Relaxed surfaces of PbGe2O6 (P-31m)

Miller indices refer to the conventional cell with roughly a = 5.0 Å, c = 4.4 Å. A slab's termination, or an adsorbate's site, needn't be the most stable one. Unless it was free, the lattice is the bulk crystal's, which may come from another functional.

A (10-11) slab (8 Ge, 24 O and 4 Pb atoms), relaxed in r2SCAN+rVV10:
36
Lattice="4.9393 0 0 2.4697 6.2505 0 0 0 26.0287" pbc="T T F"
O 6.451 6.052 7.192
O 3.234 2.435 7.405
Ge 2.673 0.783 7.92
O 4.097 5.297 7.928
O 0.982 1.325 8.366
Pb 4.866 3.298 8.387
Ge 2.518 5.879 8.681
O 1.789 4.174 9.147
O 3.465 0.551 9.537
O 4.019 3.146 10.359
O 3.182 5.696 10.476
Ge 2.456 4.016 10.915
O 1.549 2.367 11.147
Pb 2.46 0.39 11.454
O 5.838 4.663 11.716
Ge 4.933 3.029 11.982
O 4.272 1.298 12.32
O 3.358 3.884 12.577
O 1.582 0.23 13.452
O 5.607 2.816 13.709
Ge 4.945 1.086 14.047
O 6.51 5.702 14.313
Pb 2.479 3.725 14.574
O 3.39 1.748 14.882
Ge 2.484 0.099 15.114
O 4.227 4.669 15.553
O 0.92 0.968 15.67
O 1.475 3.563 16.491
O 5.62 6.191 16.882
Ge 4.891 4.486 17.347
Pb 5.012 0.817 17.641
O 3.957 2.789 17.663
Ge 2.266 3.331 18.109
O 3.312 5.067 18.101
O 1.705 1.679 18.623
O 5.897 4.313 18.837

A (11-22) slab (28 Ge, 84 O and 14 Pb atoms), relaxed in r2SCAN+rVV10:
126
Lattice="8.5552 0 0 0 13.4414 0 0 0 25.0689" pbc="T T F"
O 0.196 1.646 6.854
O 8.536 7.747 6.935
O 6.082 1.604 7.342
O 2.511 8.325 7.298
O 5.992 8.305 7.298
Pb 0.034 10.199 7.272
O 8.454 12.754 7.325
O 2.686 1.588 7.369
O 8.549 5.538 7.437
O 2.687 5.594 7.51
O 5.854 5.583 7.508
Ge 1.404 0.332 7.627
Ge 1.467 6.874 7.606
Ge 7.061 6.872 7.609
O 5.736 12.242 7.595
O 2.527 12.381 7.568
Ge 6.901 0.08 7.732
Pb 0.045 3.5 7.663
O 4.252 9.989 8.713
O 4.313 3.279 8.776
O 1.653 3.495 9.033
O 6.988 3.471 9.03
Pb 4.275 5.464 9.012
Ge 5.699 8.832 9.042
O 7.022 10.137 8.963
O 1.544 10.168 8.98
Pb 4.157 12.146 9.024
Ge 2.905 2.104 9.148
Ge 5.721 2.102 9.119
Ge 2.833 8.819 9.051
O 1.48 7.414 9.349
O 7.049 7.405 9.35
O 7.064 0.73 9.413
O 1.443 0.822 9.372
O 4.298 0.9 9.407
O 4.267 7.632 9.356
O 0.01 5.088 10.504
O 8.543 11.833 10.463
O 5.786 11.978 10.65
O 5.811 5.249 10.681
O 2.756 5.255 10.687
Ge 7.091 10.636 10.746
O 2.712 12.007 10.672
Ge 1.462 3.916 10.848
Ge 7.118 3.916 10.848
Ge 1.426 10.635 10.772
Pb 8.544 7.279 10.895
O 2.725 9.266 10.911
O 5.802 9.26 10.899
Pb 0.012 0.542 10.971
O 2.758 2.54 10.977
O 5.832 2.543 10.963
O 0.014 2.733 11.119
O 8.542 9.461 11.117
O 4.279 0.187 12.202
O 4.273 6.907 12.177
O 6.983 0.346 12.411
O 1.579 0.353 12.424
O 1.563 7.065 12.363
O 6.971 7.07 12.362
Ge 2.875 5.716 12.509
Ge 5.676 5.709 12.5
Pb 4.26 9.073 12.457
Ge 2.867 12.436 12.534
Ge 5.684 12.43 12.475
Pb 4.291 2.352 12.552
O 1.58 4.355 12.648
O 6.988 4.359 12.647
O 1.568 11.079 12.599
O 6.972 11.071 12.586
O 4.278 4.518 12.833
O 4.272 11.238 12.808
O 0.009 1.963 13.893
O 8.537 8.692 13.891
O 2.719 8.881 14.047
O 5.793 8.884 14.033
Pb 8.539 10.883 14.039
O 2.749 2.165 14.11
O 5.826 2.158 14.099
Pb 0.007 4.146 14.115
Ge 7.125 0.79 14.238
Ge 1.433 7.508 14.162
Ge 7.089 7.509 14.162
Ge 1.46 0.789 14.263
O 2.74 6.176 14.329
O 5.795 6.17 14.322
O 5.839 12.859 14.337
O 2.765 12.888 14.36
O 8.541 6.336 14.506
O 0.008 13.033 14.547
O 4.253 10.525 15.602
O 7.108 10.602 15.637
O 1.487 10.695 15.597
O 4.284 3.792 15.654
O 1.501 4.02 15.66
O 7.071 4.01 15.661
Ge 2.83 9.322 15.891
Ge 5.646 9.32 15.862
O 1.529 1.288 16.046
O 7.006 1.257 16.03
Ge 2.852 2.592 15.968
Ge 5.718 2.606 15.959
Pb 4.276 5.961 15.998
O 6.898 7.93 15.976
O 1.563 7.954 15.98
Pb 4.394 12.72 15.986
O 4.238 8.145 16.233
O 4.299 1.436 16.297
Pb 8.506 7.924 17.347
Ge 1.65 11.344 17.277
Ge 1.49 4.552 17.4
Ge 7.084 4.55 17.403
Ge 7.147 11.093 17.382
O 6.024 12.485 17.441
O 2.815 12.624 17.415
O 2.697 5.841 17.502
O 5.864 5.83 17.5
O 0.002 5.887 17.573
O 5.865 9.837 17.64
Pb 8.517 1.225 17.737
O 2.559 3.12 17.712
O 6.04 3.1 17.712
O 2.469 9.821 17.668
O 0.097 12.113 17.685
O 0.015 3.678 18.075
O 8.355 9.779 18.156

A (10-12) slab (12 Ge, 36 O and 6 Pb atoms), relaxed in r2SCAN+rVV10:
54
Lattice="4.9393 0 0 0 9.6934 0 0 0 26.2884" pbc="T T F"
O 2.045 0.951 7.045
O 2.856 4.091 7.256
Ge 2.198 2.523 7.826
O 3.963 8.776 7.82
O 1.506 7.765 8.196
Pb 2.428 5.866 8.321
O 0.643 3.023 8.426
Ge 2.518 9.57 8.504
O 3.127 1.635 9.127
O 4.331 6.366 9.113
Ge 4.891 8.218 9.269
O 0.932 0.102 9.507
O 1.53 5.065 10.047
Pb 0.011 2.105 10.171
O 3.325 8.784 10.173
O 3.98 4.113 10.546
Ge 4.905 5.711 10.842
O 0.663 7.45 10.88
O 1.775 2.75 11.309
Ge 2.458 4.481 11.574
O 3.339 6.135 11.754
O 4.038 1.358 11.974
Pb 2.449 8.117 12.019
O 1.555 0.364 12.445
O 0.867 5.074 12.383
Ge 2.464 1.969 12.83
O 3.134 3.701 13.122
O 4.275 8.646 13.167
Ge 0.005 0.684 13.459
O 0.914 2.289 13.844
O 1.603 7.273 13.905
O 3.371 1.295 14.315
Pb 0.021 4.23 14.269
O 4.07 6.212 14.534
Ge 0.011 7.865 14.714
O 0.695 9.596 14.979
O 1.807 4.897 15.409
Ge 2.504 6.635 15.446
O 3.429 8.234 15.743
Pb 2.458 0.548 16.117
O 4.084 3.562 16.115
O 0.94 7.281 16.242
O 1.538 2.551 16.781
Ge 2.518 4.128 17.019
O 4.282 1.018 17.162
O 3.078 5.98 17.175
Ge 4.891 2.776 17.784
O 1.827 9.323 17.862
Pb 0.042 6.48 17.967
O 0.964 4.581 18.092
Ge 0.272 0.131 18.462
O 3.446 3.571 18.468
O 4.553 8.255 19.033
O 0.425 1.702 19.243

A (2-1-12) slab (14 Ge, 42 O and 7 Pb atoms), relaxed in r2SCAN+rVV10:
63
Lattice="6.7207 0 0 0 8.5552 0 0 0 26.8867" pbc="T T F"
O 6.26 0 7.253
O 1.583 1.615 8.058
O 1.583 6.94 8.058
Pb 2.949 0 8.446
Ge 6.564 1.316 8.455
Ge 6.564 7.239 8.455
O 4.625 1.553 8.621
O 4.625 7.002 8.621
O 4.192 4.278 8.845
O 6.462 2.838 9.509
O 6.462 5.717 9.509
O 6.691 0 9.754
Ge 4.552 2.898 9.932
Ge 4.552 5.657 9.932
Pb 1.249 4.278 10.167
O 2.708 2.697 10.375
O 2.708 5.858 10.375
O 2.615 0 10.584
O 4.826 4.278 11.256
O 4.658 1.598 11.36
O 4.658 6.958 11.36
Ge 2.82 1.436 11.749
Ge 2.82 7.12 11.749
Pb 6.11 0 11.821
O 0.95 1.558 12.072
O 0.95 6.997 12.072
O 0.777 4.278 12.254
O 3.069 0 12.956
O 2.853 2.708 13.119
O 2.853 5.848 13.119
Ge 1.006 2.83 13.443
Pb 4.366 4.278 13.443
Ge 1.006 5.725 13.443
O 5.879 2.708 13.768
O 5.879 5.848 13.768
O 5.663 0 13.93
O 1.234 4.278 14.632
O 1.061 1.558 14.815
O 1.061 6.997 14.815
Pb 2.623 0 15.066
Ge 5.913 1.436 15.137
Ge 5.913 7.12 15.137
O 4.075 1.598 15.527
O 4.075 6.958 15.527
O 3.906 4.278 15.63
O 6.118 0 16.303
O 6.024 2.697 16.512
O 6.024 5.858 16.512
Pb 0.762 4.278 16.72
Ge 4.18 2.898 16.954
Ge 4.18 5.657 16.954
O 2.041 0 17.133
O 2.27 2.838 17.377
O 2.27 5.717 17.377
O 4.54 4.278 18.042
O 4.107 1.553 18.265
O 4.107 7.002 18.265
Pb 5.783 0 18.441
Ge 2.168 1.316 18.432
Ge 2.168 7.239 18.432
O 0.429 1.615 18.829
O 0.429 6.94 18.829
O 2.472 0 19.634

A (0001) slab (12 Ge, 36 O and 6 Pb atoms), relaxed in r2SCAN+rVV10:
54
Lattice="4.9393 0 0 0 8.5552 0 0 0 28.0925" pbc="T T F"
Pb 4.928 0 7.15
O 1.839 0 8.404
O 1.511 2.584 8.388
O 1.511 5.971 8.388
O 4.03 1.54 8.476
O 4.31 4.278 8.457
O 4.03 7.015 8.476
Ge 0.015 2.857 9.419
Ge 0.015 5.699 9.419
Ge 2.461 1.438 9.461
Ge 2.461 7.117 9.461
O 3.117 0 10.517
O 0.89 1.552 10.532
O 3.371 2.745 10.486
O 0.736 4.278 10.486
O 3.371 5.81 10.486
O 0.89 7.003 10.532
Pb 4.939 0 11.749
Pb 2.472 4.278 11.752
O 1.8 0 13.033
O 4.034 1.559 13.016
O 1.574 2.719 13.023
O 4.271 4.278 13.006
O 1.574 5.837 13.023
O 4.034 6.996 13.016
Ge 0 2.852 14.04
Ge 0 5.703 14.04
Ge 2.469 1.426 14.052
Ge 2.469 7.129 14.052
O 3.137 0 15.087
O 0.895 1.559 15.069
O 3.375 2.719 15.076
O 0.67 4.278 15.06
O 3.375 5.836 15.076
O 0.895 6.996 15.069
Pb 4.937 0 16.341
Pb 2.47 4.278 16.344
O 1.734 0 17.606
O 4.038 1.532 17.607
O 1.58 2.725 17.561
O 4.292 4.278 17.576
O 1.58 5.83 17.561
O 4.038 7.023 17.607
Ge 0.008 2.84 18.631
Ge 0.008 5.715 18.631
Ge 2.454 1.421 18.674
Ge 2.454 7.134 18.674
O 3.099 0 19.635
O 3.379 2.738 19.617
O 3.379 5.817 19.617
O 0.959 1.694 19.704
O 0.631 4.278 19.689
O 0.959 6.861 19.704
Pb 2.481 4.278 20.943

A (10-11) slab (12 Ge, 36 O and 6 Pb atoms), relaxed in r2SCAN+rVV10 with the first 18 atoms held:
54
Lattice="4.9393 0 0 2.4697 6.2505 0 0 0 32.2666" pbc="T T F"
O 1.57 0.242 13.448
O 5.609 2.806 13.717
Ge 4.939 1.081 14.054
O 6.509 5.698 14.294
Pb 2.47 3.719 14.574
O 3.369 1.739 14.853
Ge 2.47 0.106 15.094
O 4.269 4.632 15.431
O 0.9 0.945 15.7
O 1.57 3.565 16.567
O 5.609 6.129 16.836
Ge 4.939 4.404 17.173
O 4.04 2.771 17.413
Pb 4.939 0.791 17.693
O 3.369 5.062 17.972
Ge 2.47 3.429 18.213
O 1.8 1.704 18.55
O 5.839 4.268 18.819
O 6.452 6.052 7.193
O 3.234 2.435 7.403
Ge 2.673 0.784 7.919
O 4.096 5.297 7.928
O 0.982 1.326 8.367
Pb 4.866 3.298 8.388
Ge 2.519 5.879 8.682
O 1.788 4.174 9.148
O 3.465 0.552 9.536
O 4.018 3.146 10.357
O 3.182 5.697 10.477
Ge 2.456 4.016 10.917
O 1.547 2.368 11.148
Pb 2.461 0.393 11.453
O 5.836 4.662 11.718
Ge 4.931 3.028 11.983
O 4.274 1.3 12.319
O 3.357 3.883 12.575
O 4.052 0.628 19.692
O 3.135 3.211 19.948
Ge 2.478 1.482 20.284
O 4.043 6.098 20.549
Pb 4.948 4.117 20.813
O 0.923 2.142 21.118
Ge 4.953 0.494 21.35
O 6.696 5.063 21.789
O 3.391 1.364 21.909
O 3.944 3.958 22.73
O 0.681 0.336 23.118
Ge 2.421 4.882 23.584
Pb 2.543 1.212 23.879
O 1.487 3.184 23.9
Ge 4.736 3.727 24.347
O 5.782 5.463 24.338
O 4.175 2.075 24.863
O 3.427 4.709 25.074
